Relaxed structures from a DFT study of Nb on W's site beside a vacancy of Se in free-standing monolayer 2H-WSe2

They can include metastable forms and reference structures, such as a clean host or a free molecule. Learned potentials proposed many of the starting structures, and made any amorphous part.

A slab (NbSe71W35, charge +2, net moment 3 μB), relaxed in r2SCAN+rVV10:
107
Lattice="19.7951 0 0 -9.8975 17.143 0 0 0 19" pbc="T T F"
Se -0.001 1.937 7.77
Se 3.301 1.92 7.828
Se 16.493 1.921 7.833
Se -1.673 4.771 7.811
Se 1.672 4.772 7.807
Se -8.241 16.17 7.832
Se 8.239 16.171 7.834
Se 6.597 1.912 7.883
Se 9.899 1.91 7.896
Se 13.199 1.913 7.887
Se 4.951 4.764 7.88
Se 8.249 4.764 7.894
Se 11.548 4.763 7.897
Se 14.844 4.763 7.885
Se -3.306 7.621 7.877
Se -0.001 7.621 7.866
Se 3.305 7.622 7.874
Se 6.6 7.62 7.89
Se 9.898 7.619 7.897
Se 13.195 7.619 7.893
Se -4.949 10.474 7.892
Se -1.651 10.479 7.882
Se 1.65 10.479 7.882
Se 4.949 10.476 7.89
Se 8.249 10.477 7.895
Se 11.546 10.476 7.895
Se -6.597 13.327 7.883
Se -3.3 13.335 7.888
Se 0 13.336 7.886
Se 3.3 13.336 7.889
Se 6.596 13.328 7.885
Se 9.897 13.338 7.894
Se -4.946 16.194 7.876
Se -1.648 16.195 7.888
Se 1.649 16.195 7.89
Se 4.946 16.194 7.88
W -1.618 2.874 9.441
W 1.618 2.875 9.437
Nb 0 0.046 9.493
W 3.278 0.022 9.514
W 6.593 0.008 9.548
W 16.516 0.022 9.519
W 4.93 2.855 9.54
W 14.865 2.855 9.546
W -3.285 5.71 9.539
W 0 5.674 9.495
W 3.285 5.711 9.534
W -1.651 8.564 9.541
W 1.65 8.564 9.54
W 9.897 0.003 9.559
W 13.202 0.008 9.552
W 8.241 2.859 9.56
W 11.554 2.859 9.563
W 6.593 5.715 9.557
W 9.897 5.714 9.564
W 13.201 5.715 9.561
W -4.945 8.566 9.557
W 4.945 8.566 9.554
W 8.246 8.572 9.562
W 11.549 8.572 9.564
W -6.597 11.43 9.56
W -3.298 11.428 9.555
W 0 11.428 9.551
W 3.297 11.428 9.555
W 6.596 11.43 9.559
W 9.897 11.433 9.562
W -8.237 14.288 9.551
W -4.955 14.291 9.55
W -1.649 14.288 9.554
W 1.649 14.288 9.555
W 4.955 14.291 9.553
W 8.236 14.288 9.552
Se 3.199 1.92 11.164
Se 6.573 1.908 11.218
Se 9.896 1.907 11.227
Se 13.22 1.908 11.223
Se 16.597 1.92 11.17
Se -1.608 4.701 11.171
Se 1.61 4.7 11.168
Se 4.929 4.757 11.208
Se 8.241 4.762 11.228
Se 11.552 4.762 11.23
Se 14.866 4.758 11.214
Se -3.285 7.606 11.216
Se 0.001 7.579 11.186
Se 3.286 7.605 11.213
Se 6.591 7.617 11.226
Se 9.897 7.62 11.23
Se 13.203 7.618 11.23
Se -4.944 10.474 11.225
Se -1.646 10.466 11.216
Se 1.646 10.466 11.216
Se 4.943 10.473 11.223
Se 8.246 10.479 11.228
Se 11.548 10.48 11.229
Se -6.596 13.34 11.225
Se -3.303 13.339 11.219
Se -0.001 13.332 11.221
Se 3.302 13.338 11.221
Se 6.596 13.339 11.226
Se 9.898 13.349 11.217
Se -8.253 16.227 11.205
Se -4.973 16.212 11.202
Se -1.658 16.195 11.221
Se 1.655 16.195 11.223
Se 4.972 16.211 11.206
Se 8.254 16.226 11.207

A slab (NbSe71W35, charge +2, net moment 1 μB), relaxed in r2SCAN+rVV10:
107
Lattice="19.7951 0 0 -9.8975 17.143 0 0 0 19" pbc="T T F"
Se 0 1.928 7.686
Se 3.289 1.923 7.896
Se 16.506 1.923 7.894
Se -1.668 4.762 7.866
Se 1.668 4.761 7.867
Se 4.956 4.763 7.945
Se 14.838 4.763 7.944
Se -3.306 7.619 7.938
Se 0 7.634 7.912
Se 3.305 7.619 7.938
Se -1.651 10.482 7.944
Se 1.651 10.482 7.944
Se -6.586 13.318 7.941
Se 6.586 13.318 7.941
Se -8.25 16.176 7.927
Se -4.939 16.192 7.941
Se 4.939 16.192 7.94
Se 8.251 16.175 7.926
Se 6.597 1.91 7.956
Se 9.897 1.912 7.975
Se 13.198 1.91 7.955
Se 8.249 4.762 7.975
Se 11.545 4.762 7.974
Se 6.601 7.615 7.967
Se 9.897 7.617 7.984
Se 13.194 7.615 7.967
Se -4.953 10.472 7.971
Se 4.953 10.472 7.97
Se 8.252 10.473 7.976
Se 11.542 10.473 7.977
Se -3.299 13.335 7.961
Se 0 13.338 7.957
Se 3.299 13.336 7.96
Se 9.897 13.347 7.977
Se -1.645 16.196 7.957
Se 1.645 16.196 7.957
W -1.528 2.825 9.466
W 1.527 2.824 9.468
W 0 5.69 9.536
W 3.285 0.02 9.575
W 6.597 0.002 9.621
W 9.898 0 9.633
W 13.198 0.003 9.62
W 16.51 0.02 9.573
Nb 0 0.191 9.558
W 4.923 2.86 9.603
W 8.235 2.857 9.639
W 11.56 2.857 9.638
W 14.872 2.86 9.601
W -3.287 5.702 9.59
W 3.287 5.702 9.591
W 6.589 5.71 9.634
W 9.897 5.709 9.646
W 13.205 5.71 9.633
W -1.648 8.565 9.599
W 1.647 8.564 9.599
W 4.942 8.555 9.628
W 8.238 8.569 9.645
W 11.556 8.569 9.645
W 14.852 8.556 9.629
W -3.29 11.426 9.625
W 0 11.424 9.616
W 3.29 11.426 9.624
W 6.606 11.437 9.635
W 9.897 11.441 9.643
W 13.189 11.438 9.636
W -8.2 14.268 9.624
W -4.962 14.292 9.62
W -1.649 14.293 9.625
W 1.649 14.292 9.624
W 4.962 14.292 9.619
W 8.199 14.268 9.623
Se 3.155 1.925 11.208
Se 16.64 1.925 11.207
Se -1.585 4.672 11.2
Se 1.584 4.672 11.201
Se -0.001 7.574 11.241
Se -8.265 16.245 11.247
Se 8.264 16.244 11.246
Se 6.559 1.906 11.291
Se 9.898 1.906 11.302
Se 13.236 1.906 11.289
Se 14.88 4.75 11.28
Se 4.914 4.75 11.281
Se 8.236 4.758 11.309
Se 11.559 4.758 11.308
Se -3.274 7.591 11.277
Se 3.273 7.591 11.277
Se 6.583 7.61 11.307
Se 9.897 7.617 11.31
Se 13.211 7.61 11.308
Se -4.941 10.469 11.291
Se -1.643 10.459 11.284
Se 1.643 10.459 11.283
Se 4.94 10.469 11.29
Se 8.246 10.479 11.309
Se 11.548 10.479 11.309
Se -6.582 13.338 11.314
Se -3.303 13.338 11.287
Se 0 13.33 11.288
Se 3.303 13.339 11.286
Se 6.582 13.338 11.313
Se 9.897 13.367 11.284
Se -4.973 16.215 11.27
Se -1.656 16.194 11.297
Se 1.657 16.194 11.296
Se 4.973 16.215 11.269

A slab (NbSe71W35, charge +1), relaxed in r2SCAN+rVV10:
107
Lattice="19.7951 0 0 -9.8975 17.143 0 0 0 19" pbc="T T F"
Se 0 1.927 7.693
Se 3.292 1.921 7.892
Se 16.502 1.921 7.893
Se -1.667 4.76 7.864
Se 1.667 4.76 7.864
Se 4.958 4.767 7.942
Se 14.837 4.767 7.942
Se -3.308 7.617 7.938
Se 0 7.636 7.913
Se 3.308 7.618 7.938
Se -1.65 10.48 7.944
Se 1.649 10.48 7.944
Se -6.587 13.319 7.944
Se 6.586 13.319 7.944
Se -8.253 16.176 7.924
Se -4.938 16.194 7.94
Se 4.938 16.194 7.94
Se 8.253 16.176 7.924
Se 6.594 1.909 7.955
Se 9.897 1.913 7.972
Se 13.2 1.909 7.955
Se 8.252 4.76 7.972
Se 11.542 4.76 7.972
Se 6.599 7.615 7.967
Se 9.897 7.619 7.981
Se 13.195 7.615 7.967
Se -4.953 10.475 7.969
Se 4.952 10.475 7.968
Se 8.254 10.472 7.976
Se 11.541 10.472 7.976
Se -3.301 13.334 7.959
Se 0 13.34 7.956
Se 3.301 13.334 7.959
Se 9.897 13.348 7.976
Se -1.643 16.194 7.955
Se 1.642 16.194 7.955
W -1.535 2.825 9.463
W 1.534 2.825 9.463
W 0 5.69 9.534
W 3.281 0.018 9.571
W 6.602 0 9.617
W 9.897 0.003 9.63
W 13.193 0 9.617
W 16.513 0.018 9.572
Nb 0 0.182 9.559
W 4.921 2.865 9.599
W 8.235 2.855 9.635
W 11.56 2.855 9.635
W 14.874 2.865 9.599
W -3.285 5.697 9.588
W 3.284 5.697 9.587
W 6.593 5.708 9.629
W 9.897 5.713 9.643
W 13.201 5.708 9.63
W -4.942 8.562 9.626
W -1.651 8.563 9.598
W 1.65 8.563 9.598
W 4.941 8.562 9.626
W 8.238 8.567 9.642
W 11.556 8.567 9.642
W -3.289 11.424 9.623
W 0 11.427 9.615
W 3.289 11.424 9.623
W 6.606 11.434 9.634
W 9.897 11.443 9.641
W 13.188 11.434 9.634
W -8.204 14.272 9.621
W -4.961 14.294 9.617
W -1.653 14.291 9.623
W 1.652 14.291 9.623
W 4.96 14.294 9.618
W 8.203 14.272 9.622
Se 3.16 1.924 11.203
Se 16.634 1.924 11.203
Se -1.582 4.669 11.198
Se 1.582 4.669 11.198
Se 0 7.574 11.238
Se -8.265 16.245 11.248
Se 8.264 16.245 11.248
Se 6.557 1.906 11.284
Se 9.897 1.907 11.297
Se 13.237 1.905 11.284
Se 4.916 4.753 11.276
Se 8.239 4.756 11.303
Se 11.556 4.756 11.304
Se 14.879 4.753 11.277
Se -3.276 7.588 11.272
Se 3.276 7.588 11.272
Se 6.582 7.609 11.301
Se 9.897 7.618 11.307
Se 13.213 7.609 11.302
Se -4.941 10.472 11.289
Se -1.641 10.458 11.28
Se 1.64 10.458 11.28
Se 4.94 10.472 11.288
Se 8.247 10.478 11.305
Se 11.547 10.478 11.305
Se -6.583 13.339 11.307
Se -3.305 13.337 11.284
Se 0 13.332 11.284
Se 3.304 13.337 11.284
Se 6.582 13.339 11.307
Se 9.897 13.368 11.281
Se -4.973 16.218 11.264
Se -1.654 16.193 11.292
Se 1.653 16.193 11.292
Se 4.972 16.218 11.265

A slab (NbSe71W35, net moment 1 μB), relaxed in r2SCAN+rVV10:
107
Lattice="19.7951 0 0 -9.8975 17.143 0 0 0 19" pbc="T T F"
Se 0 1.932 7.696
Se 3.288 1.924 7.896
Se 16.507 1.924 7.894
Se -1.667 4.759 7.87
Se 1.667 4.759 7.871
Se 4.956 4.765 7.946
Se 14.838 4.765 7.944
Se -3.306 7.618 7.941
Se 0 7.633 7.916
Se 3.305 7.618 7.942
Se -1.651 10.481 7.946
Se 1.651 10.481 7.947
Se -6.59 13.322 7.945
Se 6.589 13.321 7.944
Se -8.25 16.178 7.915
Se -4.94 16.193 7.939
Se 4.939 16.193 7.938
Se 8.25 16.178 7.914
Se 6.594 1.911 7.956
Se 9.897 1.912 7.97
Se 13.2 1.911 7.954
Se 8.25 4.762 7.972
Se 11.544 4.762 7.971
Se 6.6 7.617 7.968
Se 9.897 7.618 7.979
Se 13.194 7.617 7.967
Se -4.952 10.473 7.966
Se 4.951 10.473 7.966
Se 8.25 10.472 7.973
Se 11.544 10.473 7.973
Se -3.3 13.335 7.958
Se 0 13.338 7.955
Se 3.299 13.335 7.957
Se 9.897 13.34 7.971
Se -1.646 16.195 7.956
Se 1.644 16.195 7.955
Nb 0 0.172 9.546
W -1.534 2.826 9.469
W 1.533 2.826 9.471
W 0 5.689 9.538
W 3.283 0.021 9.57
W 6.597 0.002 9.616
W 9.897 0.002 9.627
W 13.198 0.002 9.614
W 16.512 0.021 9.568
W 4.919 2.862 9.6
W 8.237 2.856 9.633
W 11.557 2.856 9.632
W 14.876 2.862 9.598
W -3.286 5.698 9.589
W 3.285 5.698 9.591
W 6.592 5.71 9.629
W 9.897 5.712 9.641
W 13.203 5.71 9.628
W -4.942 8.562 9.625
W -1.648 8.564 9.599
W 1.648 8.564 9.599
W 4.941 8.562 9.626
W 8.242 8.57 9.64
W 11.553 8.57 9.639
W -6.601 11.434 9.631
W -3.294 11.427 9.621
W 0 11.427 9.614
W 3.293 11.427 9.621
W 6.601 11.434 9.631
W 9.897 11.434 9.636
W -8.215 14.278 9.616
W -4.959 14.293 9.615
W -1.65 14.291 9.621
W 1.65 14.291 9.62
W 4.958 14.293 9.614
W 8.215 14.278 9.615
Se 3.16 1.923 11.206
Se 16.634 1.923 11.204
Se -1.585 4.671 11.201
Se 1.584 4.672 11.202
Se 0 7.574 11.24
Se -8.266 16.249 11.245
Se 8.265 16.249 11.244
Se 6.559 1.906 11.281
Se 9.898 1.906 11.294
Se 13.236 1.906 11.279
Se 4.918 4.752 11.276
Se 8.238 4.757 11.3
Se 11.557 4.757 11.3
Se 14.877 4.751 11.274
Se -3.276 7.591 11.271
Se 3.276 7.591 11.272
Se 6.585 7.612 11.299
Se 9.897 7.618 11.304
Se 13.21 7.612 11.298
Se -4.941 10.472 11.287
Se -1.644 10.462 11.277
Se 1.643 10.462 11.277
Se 4.941 10.472 11.287
Se 8.245 10.48 11.301
Se 11.549 10.48 11.301
Se -6.589 13.342 11.298
Se -3.304 13.339 11.281
Se 0 13.332 11.282
Se 3.303 13.34 11.281
Se 6.588 13.343 11.298
Se 9.897 13.361 11.276
Se -4.976 16.216 11.262
Se -1.656 16.194 11.288
Se 1.656 16.195 11.287
Se 4.975 16.216 11.261

A slab (NbSe71W35, charge +1), relaxed in HSE06:
107
Lattice="19.7233 0 0 -9.8616 17.0809 0 0 0 19" pbc="T T F"
Se 0 1.917 7.697
Se 3.282 1.919 7.888
Se 16.441 1.919 7.888
Se -1.663 4.743 7.859
Se 1.663 4.743 7.859
Se 4.942 4.751 7.938
Se 14.781 4.751 7.937
Se -3.296 7.591 7.932
Se 0 7.61 7.905
Se 3.296 7.591 7.932
Se -1.644 10.444 7.937
Se 1.644 10.444 7.937
Se -6.558 13.27 7.933
Se 6.558 13.27 7.933
Se -8.224 16.121 7.934
Se -4.919 16.138 7.938
Se 4.919 16.138 7.938
Se 8.224 16.12 7.933
Se 6.572 1.905 7.953
Se 9.861 1.908 7.967
Se 13.151 1.905 7.953
Se 8.222 4.745 7.967
Se 11.501 4.745 7.967
Se 6.576 7.588 7.96
Se 9.861 7.592 7.977
Se 13.147 7.588 7.96
Se -4.935 10.437 7.964
Se 4.934 10.437 7.964
Se 8.223 10.436 7.971
Se 11.5 10.436 7.971
Se -3.287 13.289 7.955
Se 0 13.293 7.951
Se 3.287 13.289 7.955
Se 9.862 13.305 7.978
Se -1.636 16.138 7.95
Se 1.636 16.138 7.95
W -1.535 2.818 9.456
W 1.535 2.817 9.456
W 0 5.671 9.524
W 3.273 0.025 9.567
W 6.579 0.002 9.61
W 9.862 0.005 9.622
W 13.144 0.002 9.61
W 16.449 0.025 9.567
Nb 0 0.196 9.566
W 8.207 2.848 9.627
W 11.516 2.848 9.627
W 4.902 2.858 9.592
W 14.821 2.858 9.592
W -3.274 5.678 9.578
W 3.274 5.678 9.579
W 6.571 5.691 9.621
W 9.862 5.693 9.634
W 13.152 5.691 9.621
W -4.925 8.53 9.616
W -1.644 8.534 9.587
W 1.644 8.534 9.587
W 4.925 8.53 9.617
W 8.208 8.539 9.633
W 11.515 8.539 9.633
W -3.276 11.384 9.613
W 0 11.386 9.605
W 3.276 11.384 9.613
W 6.583 11.398 9.625
W 9.862 11.4 9.634
W 13.14 11.398 9.625
W -8.157 14.213 9.617
W -4.945 14.242 9.61
W -1.644 14.243 9.614
W 1.644 14.243 9.614
W 4.945 14.242 9.609
W 8.157 14.213 9.616
Se 3.152 1.923 11.196
Se 16.571 1.923 11.196
Se -1.577 4.657 11.185
Se 1.577 4.657 11.185
Se 0 7.548 11.224
Se -8.229 16.182 11.235
Se 8.229 16.182 11.235
Se 6.536 1.902 11.272
Se 9.862 1.903 11.286
Se 13.187 1.902 11.272
Se 4.899 4.74 11.265
Se 8.209 4.742 11.292
Se 11.514 4.742 11.292
Se 14.824 4.74 11.265
Se -3.263 7.563 11.258
Se 3.263 7.563 11.258
Se 6.558 7.583 11.29
Se 9.862 7.592 11.294
Se 13.165 7.583 11.29
Se -4.922 10.434 11.274
Se -1.635 10.421 11.267
Se 1.634 10.421 11.267
Se 4.922 10.434 11.274
Se 8.216 10.44 11.293
Se 11.507 10.44 11.293
Se -6.551 13.287 11.303
Se -3.29 13.29 11.27
Se 0 13.284 11.272
Se 3.29 13.29 11.27
Se 6.55 13.287 11.303
Se 9.861 13.321 11.266
Se -1.646 16.136 11.282
Se 1.646 16.136 11.281
Se -4.952 16.16 11.254
Se 4.952 16.16 11.254

A slab (NbSe71W35, net moment 1 μB), relaxed in HSE06:
107
Lattice="19.7233 0 0 -9.8616 17.0809 0 0 0 19" pbc="T T F"
Se 0 1.924 7.703
Se 3.278 1.92 7.894
Se 16.445 1.921 7.893
Se -1.663 4.742 7.869
Se 1.663 4.741 7.869
Se 4.94 4.749 7.945
Se 14.783 4.749 7.945
Se -3.294 7.591 7.94
Se 0 7.607 7.914
Se 3.294 7.591 7.94
Se -1.646 10.445 7.946
Se 1.646 10.445 7.946
Se -6.562 13.272 7.942
Se 6.562 13.272 7.942
Se -8.221 16.12 7.923
Se -4.921 16.135 7.94
Se 4.921 16.135 7.939
Se 8.222 16.121 7.923
Se 6.572 1.905 7.957
Se 9.861 1.906 7.971
Se 13.151 1.905 7.956
Se 8.221 4.746 7.972
Se 11.502 4.746 7.972
Se 6.577 7.59 7.967
Se 9.861 7.59 7.98
Se 13.145 7.59 7.967
Se -4.933 10.435 7.966
Se 4.933 10.435 7.966
Se 8.22 10.435 7.973
Se 11.503 10.435 7.973
Se -3.286 13.289 7.958
Se 0 13.291 7.956
Se 3.286 13.289 7.958
Se 9.862 13.292 7.977
Se -1.639 16.138 7.956
Se 1.639 16.138 7.956
Nb 0 0.182 9.549
W -1.535 2.819 9.467
W 1.535 2.818 9.468
W 0 5.668 9.532
W 3.274 0.026 9.567
W 6.573 0.003 9.612
W 9.862 0.003 9.624
W 13.151 0.003 9.612
W 16.449 0.026 9.566
W 8.209 2.848 9.63
W 11.514 2.848 9.63
W 4.901 2.853 9.596
W 14.822 2.853 9.596
W -3.275 5.678 9.586
W 3.275 5.678 9.586
W 6.568 5.691 9.626
W 9.861 5.691 9.638
W 13.154 5.691 9.625
W -4.924 8.531 9.621
W -1.642 8.534 9.594
W 1.642 8.534 9.594
W 4.924 8.531 9.621
W 8.212 8.54 9.637
W 11.51 8.54 9.637
W -6.576 11.393 9.628
W -3.283 11.387 9.617
W 0 11.386 9.61
W 3.283 11.387 9.617
W 6.576 11.394 9.628
W 9.862 11.388 9.634
W -8.173 14.222 9.614
W -4.94 14.24 9.612
W -1.643 14.241 9.618
W 1.643 14.241 9.617
W 4.94 14.241 9.612
W 8.173 14.222 9.614
Se 3.152 1.919 11.201
Se 16.571 1.919 11.2
Se -1.58 4.658 11.193
Se 1.579 4.658 11.193
Se 0 7.546 11.23
Se -8.232 16.189 11.235
Se 8.233 16.189 11.235
Se 6.536 1.901 11.274
Se 9.862 1.9 11.288
Se 13.187 1.901 11.273
Se 4.9 4.736 11.268
Se 8.208 4.742 11.294
Se 11.515 4.742 11.294
Se 14.822 4.736 11.268
Se -3.264 7.564 11.263
Se 3.263 7.564 11.263
Se 6.561 7.585 11.291
Se 9.861 7.591 11.297
Se 13.162 7.585 11.291
Se -4.922 10.433 11.28
Se -1.638 10.424 11.269
Se 1.638 10.424 11.269
Se 4.922 10.433 11.28
Se 8.214 10.442 11.295
Se 11.509 10.442 11.295
Se -6.559 13.291 11.296
Se -3.29 13.292 11.274
Se 0 13.283 11.276
Se 3.29 13.292 11.274
Se 6.559 13.292 11.296
Se 9.862 13.312 11.266
Se -1.65 16.137 11.281
Se 1.65 16.137 11.281
Se -4.957 16.158 11.255
Se 4.957 16.159 11.255

A slab (NbSe71W35, charge -1), relaxed in r2SCAN+rVV10:
107
Lattice="19.7951 0 0 -9.8975 17.143 0 0 0 19" pbc="T T F"
Se -0.001 1.931 7.692
Se 3.284 1.924 7.887
Se 16.511 1.923 7.886
Se -1.666 4.76 7.865
Se 1.666 4.76 7.865
Se 4.955 4.765 7.943
Se 14.839 4.765 7.943
Se -3.306 7.62 7.941
Se 0 7.636 7.912
Se 3.305 7.619 7.941
Se -1.653 10.482 7.948
Se 1.652 10.483 7.948
Se 6.599 13.325 7.95
Se 9.898 13.325 7.949
Se -8.245 16.171 7.875
Se -4.94 16.189 7.929
Se 4.94 16.189 7.929
Se 8.245 16.17 7.875
Se 6.595 1.911 7.951
Se 9.897 1.911 7.97
Se 13.199 1.911 7.95
Se 8.249 4.763 7.975
Se 11.545 4.763 7.975
Se 6.601 7.619 7.972
Se 9.897 7.617 7.982
Se 13.193 7.619 7.972
Se -4.951 10.473 7.963
Se 4.95 10.473 7.963
Se 8.248 10.472 7.974
Se 11.546 10.472 7.974
Se -6.599 13.325 7.95
Se -3.299 13.333 7.954
Se 0 13.337 7.954
Se 3.299 13.333 7.954
Se -1.647 16.194 7.955
Se 1.646 16.194 7.955
Nb 0 0.122 9.499
W -1.53 2.83 9.464
W 1.529 2.83 9.464
W 0 5.691 9.531
W 3.277 0.016 9.553
W 6.59 0.003 9.609
W 9.897 0.001 9.625
W 13.204 0.004 9.608
W 16.518 0.015 9.552
W 4.917 2.858 9.592
W 8.237 2.855 9.632
W 11.558 2.855 9.632
W 14.877 2.858 9.591
W -3.283 5.698 9.586
W 3.283 5.698 9.586
W 6.589 5.71 9.63
W 9.897 5.712 9.644
W 13.206 5.71 9.629
W -4.94 8.565 9.625
W -1.647 8.564 9.597
W 1.646 8.564 9.597
W 4.939 8.565 9.626
W 8.245 8.57 9.643
W 11.549 8.57 9.643
W -6.595 11.431 9.629
W -3.298 11.429 9.62
W 0 11.428 9.614
W 3.298 11.429 9.62
W 6.594 11.431 9.629
W 9.898 11.434 9.631
W -8.253 14.295 9.598
W -4.954 14.293 9.609
W -1.651 14.288 9.619
W 1.651 14.288 9.618
W 4.954 14.293 9.608
W 8.253 14.294 9.598
Se 3.154 1.917 11.19
Se 16.64 1.916 11.19
Se -1.582 4.671 11.196
Se 1.582 4.671 11.197
Se 0 7.573 11.236
Se -8.273 16.259 11.231
Se 8.273 16.258 11.231
Se 6.554 1.904 11.275
Se 9.897 1.903 11.292
Se 13.24 1.904 11.275
Se 4.913 4.747 11.27
Se 14.881 4.746 11.269
Se 8.235 4.756 11.3
Se 11.559 4.756 11.299
Se -3.275 7.59 11.268
Se 3.274 7.59 11.268
Se 6.584 7.614 11.297
Se 9.897 7.618 11.308
Se 13.211 7.613 11.297
Se -4.942 10.474 11.289
Se -1.645 10.463 11.274
Se 1.645 10.463 11.274
Se 4.941 10.475 11.289
Se 8.245 10.486 11.298
Se 11.549 10.486 11.299
Se -3.307 13.341 11.279
Se 0 13.332 11.281
Se 3.307 13.341 11.279
Se -6.608 13.356 11.276
Se 6.607 13.356 11.276
Se 9.897 13.361 11.275
Se -4.986 16.216 11.251
Se -1.661 16.195 11.281
Se 1.661 16.195 11.281
Se 4.985 16.216 11.25

A slab (NbSe71W35, charge -1), relaxed in HSE06:
107
Lattice="19.7233 0 0 -9.8616 17.0809 0 0 0 19" pbc="T T F"
Se 0 1.921 7.711
Se 3.27 1.919 7.892
Se 6.569 1.905 7.947
Se 13.153 1.905 7.946
Se 16.453 1.919 7.89
Se -1.659 4.739 7.872
Se 1.659 4.739 7.873
Se 4.935 4.748 7.943
Se 14.788 4.748 7.941
Se -3.292 7.59 7.939
Se 0 7.606 7.914
Se 3.292 7.59 7.94
Se -1.646 10.443 7.944
Se 1.646 10.443 7.944
Se -6.576 13.279 7.945
Se -3.288 13.286 7.948
Se 0 13.288 7.948
Se 3.288 13.286 7.948
Se 6.576 13.279 7.945
Se 9.862 13.279 7.945
Se -8.217 16.114 7.877
Se -4.925 16.133 7.928
Se -1.642 16.136 7.949
Se 1.641 16.136 7.948
Se 4.925 16.132 7.926
Se 8.217 16.114 7.876
Se 9.861 1.905 7.962
Se 8.218 4.746 7.966
Se 11.504 4.746 7.965
Se 6.576 7.591 7.963
Se 9.861 7.59 7.97
Se 13.147 7.591 7.963
Se -4.932 10.435 7.956
Se 4.932 10.435 7.956
Se 8.218 10.435 7.963
Se 11.505 10.435 7.963
Nb 0 0.112 9.5
W -1.529 2.821 9.47
W 1.529 2.821 9.471
W 0 5.67 9.534
W 3.265 0.018 9.553
W 6.567 0.004 9.601
W 9.861 0.001 9.614
W 13.156 0.004 9.6
W 16.458 0.018 9.551
W 8.208 2.846 9.621
W 11.515 2.846 9.62
W 14.822 2.85 9.588
W 4.901 2.85 9.59
W -3.272 5.677 9.585
W 3.272 5.677 9.586
W 6.566 5.691 9.62
W 9.861 5.692 9.629
W 13.157 5.691 9.618
W -4.923 8.535 9.616
W -1.641 8.533 9.593
W 1.641 8.533 9.593
W 4.922 8.535 9.616
W 8.216 8.54 9.628
W 11.507 8.54 9.627
W -6.572 11.39 9.617
W -3.286 11.388 9.61
W 0 11.387 9.605
W 3.286 11.388 9.61
W 6.571 11.39 9.617
W 9.862 11.392 9.619
W -8.223 14.243 9.593
W -4.937 14.242 9.601
W -1.645 14.237 9.608
W 1.645 14.237 9.608
W 4.937 14.242 9.6
W 8.224 14.243 9.592
Se 3.15 1.91 11.19
Se 16.573 1.91 11.189
Se -1.579 4.657 11.196
Se 1.578 4.658 11.197
Se 0 7.549 11.231
Se -8.242 16.196 11.226
Se -4.966 16.157 11.242
Se 4.965 16.157 11.241
Se 8.242 16.197 11.225
Se 6.535 1.898 11.265
Se 9.862 1.897 11.277
Se 13.188 1.898 11.263
Se 4.901 4.732 11.263
Se 8.208 4.74 11.284
Se 11.516 4.74 11.283
Se 14.823 4.732 11.261
Se -3.265 7.565 11.259
Se 3.265 7.565 11.26
Se 6.563 7.588 11.282
Se 9.862 7.592 11.289
Se 13.16 7.587 11.281
Se -4.925 10.437 11.275
Se -1.64 10.427 11.263
Se 1.64 10.427 11.263
Se 4.925 10.438 11.275
Se 8.216 10.447 11.282
Se 11.507 10.446 11.282
Se -6.584 13.306 11.264
Se -3.295 13.293 11.266
Se 0 13.285 11.267
Se 3.295 13.293 11.266
Se 6.584 13.306 11.264
Se 9.861 13.309 11.263
Se -1.654 16.137 11.268
Se 1.654 16.137 11.267

A slab (NbSe71W35, charge -2, net moment 1 μB), relaxed in r2SCAN+rVV10:
107
Lattice="19.7951 0 0 -9.8975 17.143 0 0 0 19" pbc="T T F"
Se -0.001 1.959 7.702
Se 3.327 1.906 7.849
Se 6.608 1.906 7.935
Se 13.187 1.906 7.936
Se 16.467 1.905 7.85
Se -1.666 4.775 7.853
Se 1.665 4.773 7.855
Se 4.958 4.767 7.93
Se 14.836 4.768 7.93
Se -3.305 7.625 7.935
Se 0 7.628 7.915
Se 3.304 7.624 7.935
Se -1.652 10.48 7.947
Se 1.651 10.479 7.947
Se -8.257 16.188 7.894
Se -4.935 16.181 7.921
Se -1.644 16.186 7.945
Se 1.644 16.186 7.945
Se 4.936 16.181 7.923
Se 8.257 16.188 7.896
Se 9.897 1.907 7.956
Se 8.251 4.765 7.96
Se 11.543 4.765 7.96
Se 6.602 7.625 7.965
Se 9.897 7.626 7.975
Se 13.192 7.625 7.965
Se -4.953 10.478 7.963
Se 4.952 10.478 7.963
Se 8.249 10.483 7.975
Se 11.545 10.483 7.974
Se -6.604 13.335 7.953
Se -3.298 13.329 7.95
Se 0 13.331 7.951
Se 3.298 13.329 7.951
Se 6.603 13.335 7.953
Se 9.897 13.34 7.96
W 1.62 2.796 9.436
W 18.175 2.802 9.435
W 3.297 0.02 9.547
W 16.499 0.02 9.549
Nb 0.002 0.179 9.532
W -0.001 5.683 9.528
W 6.599 0 9.597
W 13.196 -0.001 9.598
W 4.931 2.849 9.574
W 8.242 2.855 9.617
W 11.552 2.855 9.617
W 14.864 2.85 9.574
W -3.288 5.701 9.572
W 3.287 5.701 9.572
W 6.594 5.711 9.616
W 9.897 5.714 9.631
W 13.201 5.711 9.616
W -4.94 8.568 9.621
W -1.647 8.564 9.596
W 1.646 8.564 9.597
W 4.939 8.567 9.621
W 8.245 8.576 9.637
W 11.549 8.576 9.636
W -6.595 11.439 9.629
W -3.296 11.428 9.619
W 0 11.424 9.613
W 3.295 11.428 9.619
W 6.594 11.439 9.63
W 9.898 11.443 9.634
W -8.251 14.305 9.606
W -4.948 14.292 9.606
W -1.649 14.285 9.613
W 1.649 14.285 9.613
W 4.948 14.292 9.608
W 8.25 14.304 9.607
W 0 17.14 9.613
Se 3.19 1.906 11.199
Se 16.606 1.909 11.198
Se -1.6 4.646 11.174
Se 1.599 4.644 11.173
Se 0 7.563 11.232
Se -4.974 16.216 11.244
Se 4.974 16.216 11.246
Se -8.263 16.278 11.241
Se 8.265 16.277 11.24
Se 6.564 1.903 11.261
Se 9.897 1.902 11.279
Se 13.231 1.904 11.261
Se 4.917 4.743 11.251
Se 14.877 4.744 11.251
Se 8.238 4.756 11.286
Se 11.557 4.756 11.286
Se -3.276 7.585 11.263
Se 3.275 7.585 11.263
Se 6.585 7.612 11.288
Se 9.897 7.62 11.298
Se 13.209 7.612 11.287
Se -4.942 10.475 11.286
Se -1.645 10.46 11.274
Se 1.644 10.459 11.274
Se 4.941 10.474 11.287
Se 8.245 10.489 11.296
Se 11.55 10.489 11.296
Se -3.303 13.339 11.277
Se 0 13.331 11.277
Se 3.302 13.339 11.278
Se -6.603 13.363 11.279
Se 6.603 13.362 11.28
Se 9.898 13.372 11.28
Se -1.658 16.194 11.272
Se 1.658 16.194 11.273
